Relaxed structures: Pm-3m AuZn(110) on P-62m Pt2Ge(10-10)

5 cells of AuZn(110) on 3 of Pt2Ge(10-10), with [1-1-2] along [1-213]; the film is strained by +3.9% and −1.3% in the plane and −0.7% along its normal. The learned potential PET-MAD placed the film on the substrate, for up to three pairs of terminations. DFT then relaxed up to 6 Å on each side of the interface, with the rest of the substrate held and the rest of the film rigid, and the same atoms of each slab alone.

The interface (30 Au, 18 Ge, 36 Pt and 30 Zn atoms), relaxed in r2SCAN+rVV10:
114
Lattice="3.548 6.7115 0 -7.0961 6.7115 0 0 0 36" pbc="T T F"
Pt -0.036 1.505 6.527
Ge -5.357 6.393 6.508
Ge -1.809 6.393 6.508
Ge 1.739 6.393 6.508
Pt -3.584 8.217 6.527
Pt -0.036 8.217 6.527
Pt -1.81 3.821 6.865
Pt 1.738 3.821 6.865
Pt -1.81 10.533 6.865
Pt -3.586 5.72 8.204
Pt -0.038 5.72 8.204
Pt -3.586 12.432 8.204
Ge -0.033 3.205 8.478
Ge -3.581 9.917 8.478
Ge -0.033 9.917 8.478
Pt -5.36 7.998 8.657
Pt -1.812 7.998 8.657
Pt 1.736 7.998 8.657
Pt -1.809 4.239 10.107
Pt 1.739 4.239 10.107
Pt -1.809 10.95 10.107
Ge -5.245 6.584 10.537
Ge -1.697 6.584 10.537
Ge 1.851 6.584 10.537
Pt -0.019 2.062 10.745
Pt -3.567 8.774 10.745
Pt -0.019 8.774 10.745
Pt -3.538 5.476 12.012
Pt 0.032 5.461 12.002
Pt -3.533 12.166 11.992
Ge -1.865 3.223 12.303
Ge 1.653 3.258 12.319
Ge -1.855 9.954 12.308
Pt -5.341 7.605 12.794
Pt -1.747 7.584 12.786
Pt 1.819 7.584 12.825
Pt -1.716 4.769 14.138
Pt -1.812 11.496 14.139
Pt 1.857 4.79 14.155
Pt 0.012 9.2 14.327
Ge -3.521 6.611 14.391
Ge 0.004 6.593 14.391
Pt -3.515 9.095 14.381
Pt 0.069 2.47 14.491
Ge -3.519 13.368 14.475
Pt 1.702 7.508 16.058
Ge -1.782 9.891 16.085
Ge -1.853 3.246 16.163
Pt -5.298 7.356 16.234
Ge -5.155 9.806 16.168
Pt -3.577 5.029 16.335
Pt 0.124 4.764 16.408
Pt -1.172 7.543 16.479
Pt -3.542 11.695 16.495
Zn -3.112 7.011 17.985
Zn -5.351 5.581 18.284
Zn 0.491 8.289 18.289
Au -0.465 0.496 18.418
Zn 1.872 4.855 18.401
Zn -0.408 3.198 18.467
Au -2.141 9.522 18.613
Au -0.611 5.948 18.742
Au -5.049 8.714 18.692
Au -2.987 4.208 18.851
Au -3.378 11.844 20.459
Au -1.807 2.345 20.605
Au -4.023 6.462 20.557
Au 0.968 3.794 20.727
Zn 1.272 6.458 20.655
Au -1.177 7.835 20.722
Zn -6.473 7.772 20.78
Zn -3.631 9.149 20.824
Zn -1.628 5.08 20.95
Zn -1.005 10.524 20.861
Zn -5.681 6.13 22.837
Zn -0.659 3.449 22.914
Zn 2.207 4.795 22.879
Zn -2.772 7.465 22.893
Au 2.477 7.49 22.947
Zn 0.067 8.85 22.892
Au -3.24 4.837 23.013
Au -0.266 6.13 23.005
Au -5.265 8.767 23.005
Au -2.509 10.198 23.014
Zn 0.428 1.36 25.151
Au -2.055 2.702 25.151
Au 0.783 4.045 25.151
Zn -1.701 5.387 25.151
Au -4.184 6.729 25.151
Zn 1.138 6.729 25.151
Au -1.346 8.071 25.151
Zn -3.829 9.414 25.151
Zn -0.991 10.756 25.151
Au -3.475 12.098 25.151
Zn -0.638 3.375 27.346
Au -3.116 4.715 27.311
Zn 2.2 4.717 27.346
Zn -5.606 6.059 27.346
Au -0.277 6.057 27.311
Zn -2.767 7.402 27.346
Au 2.561 7.399 27.311
Au -5.245 8.742 27.311
Zn 0.071 8.744 27.346
Au -2.406 10.084 27.311
Au -2.055 2.697 29.504
Au 0.783 4.039 29.504
Au -4.184 6.724 29.504
Au -1.346 8.066 29.504
Au -3.475 12.093 29.504
Zn 0.432 1.357 29.579
Zn -1.697 5.384 29.579
Zn 1.141 6.726 29.579
Zn -3.826 9.411 29.579
Zn -0.988 10.753 29.579

The strained slab of Pm-3m AuZn(110) alone (30 Au and 30 Zn atoms), relaxed in r2SCAN+rVV10:
60
Lattice="3.548 6.7115 0 -7.0961 6.7115 0 0 0 25.6" pbc="T T F"
Zn -0.615 3.4 7.248
Zn 2.223 4.742 7.248
Zn -5.582 6.084 7.248
Zn -2.744 7.427 7.248
Zn 0.094 8.769 7.248
Au -3.099 4.742 7.326
Au -0.26 6.084 7.326
Au 2.578 7.426 7.326
Au -5.228 8.768 7.326
Au -2.389 10.111 7.326
Zn 0.448 1.387 9.466
Au -2.035 2.729 9.526
Au 0.803 4.072 9.526
Zn -1.681 5.414 9.466
Au -4.164 6.756 9.526
Zn 1.158 6.756 9.466
Au -1.325 8.098 9.526
Zn -3.809 9.441 9.466
Zn -0.971 10.783 9.466
Au -3.454 12.125 9.526
Zn -0.617 3.402 11.71
Au -3.101 4.744 11.699
Zn 2.222 4.745 11.71
Zn -5.584 6.087 11.71
Au -0.262 6.087 11.699
Zn -2.746 7.429 11.71
Au 2.576 7.429 11.699
Au -5.23 8.771 11.699
Zn 0.093 8.772 11.71
Au -2.391 10.113 11.699
Zn 0.448 1.388 13.885
Au -2.036 2.731 13.885
Au 0.803 4.073 13.885
Zn -1.681 5.415 13.885
Au -4.165 6.758 13.885
Zn 1.158 6.758 13.885
Au -1.326 8.1 13.885
Zn -3.81 9.442 13.885
Zn -0.971 10.784 13.885
Au -3.455 12.127 13.885
Au -3.096 4.743 16.046
Au -0.258 6.086 16.046
Au 2.581 7.428 16.046
Au -5.225 8.77 16.046
Au -2.386 10.112 16.046
Zn -0.619 3.403 16.081
Zn 2.22 4.746 16.081
Zn -5.586 6.088 16.081
Zn -2.747 7.43 16.081
Zn 0.091 8.773 16.081
Au -2.035 2.725 18.239
Au 0.803 4.068 18.239
Au -4.164 6.752 18.239
Au -1.326 8.095 18.239
Au -3.455 12.121 18.239
Zn 0.451 1.385 18.314
Zn -1.677 5.412 18.314
Zn 1.161 6.754 18.314
Zn -3.806 9.439 18.314
Zn -0.968 10.781 18.314
